Relaxed surfaces of Sc3C2 (C2/m)

Miller indices refer to the conventional cell with roughly a = 17.4 Å, b = 3.3 Å, c = 5.8 Å, beta = 109.5°. A slab's termination, or an adsorbate's site, needn't be the most stable one. Unless it was free, the lattice is the bulk crystal's, which may come from another functional.

A (20-1) slab (8 C and 12 Sc atoms, net moment 2 μB), relaxed in r2SCAN with the first 7 atoms held:
20
Lattice="3.3773 0 0 1.6886 8.706 0 0 0 24.6798" pbc="T T F"
Sc 3.377 0.476 10.949
C 3.377 7.742 11.372
Sc 1.689 6.303 11.796
Sc 1.689 2.746 12.884
C 3.377 1.361 13.148
Sc 3.377 8.309 13.539
C 1.689 6.778 14.089
Sc 1.689 4.492 7.467
C 3.377 3.215 7.824
Sc 1.689 1.48 8.154
C 3.377 0.085 8.768
Sc 3.377 7.22 9.177
C 1.689 5.463 9.489
Sc 3.377 4.073 9.879
Sc 3.377 5.221 14.554
C 1.689 3.471 15.068
Sc 3.377 2.052 15.272
Sc 1.689 7.206 16.256
C 3.377 5.779 16.766
Sc 1.689 4.404 17.066

A (30-1) slab (20 C and 30 Sc atoms, net moment 7.4 μB), relaxed in r2SCAN:
50
Lattice="3.3773 0 0 0 20.0888 0 0 0 24.5525" pbc="T T F"
Sc 0 7.125 7.389
C 1.689 1.631 7.546
Sc 0 13.332 7.511
Sc 0 3.069 7.603
Sc 0 0.142 7.675
C 1.689 8.363 7.656
Sc 0 10.218 7.709
C 1.689 15.048 7.685
Sc 0 16.415 7.676
C 1.689 11.821 7.769
Sc 1.689 1.605 9.812
C 0 3.393 9.802
Sc 1.689 4.84 9.923
Sc 1.689 8.61 9.933
Sc 1.689 15.224 9.864
C 0 20.072 9.869
C 0 10.096 9.98
Sc 1.689 11.597 9.971
C 0 16.665 9.966
Sc 1.689 18.414 10.029
Sc 0 3.572 12.086
C 1.689 4.962 12.155
Sc 0 9.997 12.195
C 1.689 8.381 12.276
Sc 0 16.925 12.293
C 1.689 18.426 12.276
Sc 0 19.926 12.26
Sc 0 6.766 12.357
C 1.689 11.801 12.398
Sc 0 13.19 12.466
Sc 1.689 18.437 14.523
C 0 0.098 14.586
Sc 1.689 5.166 14.582
C 0 6.667 14.573
Sc 1.689 8.153 14.62
Sc 1.689 11.923 14.629
Sc 1.689 1.539 14.688
Sc 1.689 15.158 14.74
C 0 16.779 14.683
C 0 13.369 14.75
C 1.689 4.942 16.783
Sc 0 6.545 16.843
Sc 0 0.348 16.877
C 1.689 1.715 16.867
C 1.689 8.4 16.896
Sc 0 13.694 16.95
Sc 0 16.62 16.878
Sc 0 3.431 17.042
C 1.689 15.132 17.007
Sc 0 9.638 17.164

A (311) slab (20 C and 30 Sc atoms, net moment 5.9 μB), relaxed in r2SCAN:
50
Lattice="6.6823 0 0 0.0966 10.0563 0 0 0 24.6907" pbc="T T F"
Sc 6.543 6.48 7.382
Sc 6.473 10.049 7.372
C 5.011 1.61 7.63
Sc 3.503 0.016 7.728
Sc 3.413 3.467 7.674
C 4.993 5.022 7.705
C 1.63 5.082 7.672
Sc 3.395 6.543 7.723
C 5.15 8.366 7.66
Sc 6.561 3.43 7.779
Sc 4.879 8.33 9.829
Sc 1.681 4.895 9.946
Sc 4.9 4.894 9.907
C 3.338 9.988 9.898
Sc 4.888 1.742 10.003
C 3.276 3.31 9.953
C 6.634 3.342 10.003
C 3.374 6.711 10.015
Sc 1.679 1.734 10.081
Sc 1.84 8.383 10.074
Sc 3.195 3.204 12.207
Sc 3.129 6.657 12.205
C 1.586 1.632 12.345
C 4.927 1.632 12.345
Sc 6.665 3.194 12.321
C 1.574 8.31 12.255
Sc 3.188 0.069 12.37
C 1.694 5.01 12.436
Sc 6.659 0.059 12.484
Sc 0.139 6.663 12.486
Sc 1.492 1.53 14.609
Sc 1.428 4.937 14.617
Sc 4.966 1.522 14.688
C 6.576 6.609 14.675
Sc 1.587 8.425 14.745
C 3.316 9.978 14.687
C 6.674 10.009 14.738
C 6.612 3.332 14.792
Sc 5.05 8.425 14.784
Sc 5.071 4.99 14.862
Sc 3.389 9.89 16.911
Sc 6.35 3.248 16.963
C 4.8 4.954 17.031
Sc 6.555 6.776 16.968
C 1.638 8.238 17.019
C 4.957 8.298 16.986
Sc 6.537 9.853 17.017
C 4.843 1.654 17.061
Sc 3.477 3.271 17.319
Sc 3.406 6.84 17.309

A (10-1) slab (16 C and 24 Sc atoms, net moment 2.2 μB), relaxed in r2SCAN:
40
Lattice="3.3773 0 0 0 16.4101 0 0 0 25.602" pbc="T T F"
Sc 0 9.211 7.565
Sc 0 1.252 7.707
C 1.689 0.092 8.447
C 1.689 8.299 8.474
Sc 1.689 3.979 8.65
Sc 1.689 12.361 8.622
C 0 2.798 9.329
Sc 0 15.279 9.39
Sc 0 6.901 9.54
C 0 13.115 9.548
C 1.689 5.421 10.294
Sc 1.689 1.285 10.39
Sc 1.689 9.38 10.53
Sc 0 4.211 11.151
C 0 0.019 11.361
C 0 8.131 11.366
Sc 0 12.196 11.55
C 1.689 10.911 12.232
Sc 1.689 6.923 12.281
Sc 1.689 15.127 12.393
Sc 0 9.439 13.209
Sc 0 1.234 13.321
C 0 13.655 13.37
Sc 1.689 12.37 14.052
C 1.689 0.025 14.236
C 1.689 8.137 14.241
Sc 1.689 3.946 14.451
Sc 0 15.187 15.072
Sc 0 6.871 15.212
C 0 2.735 15.308
Sc 1.689 1.255 16.062
C 1.689 11.451 16.054
Sc 1.689 9.287 16.212
C 1.689 5.358 16.273
Sc 0 4.177 16.952
Sc 0 12.206 16.98
C 0 16.268 17.128
C 0 8.064 17.155
Sc 1.689 6.904 17.895
Sc 1.689 15.355 18.037
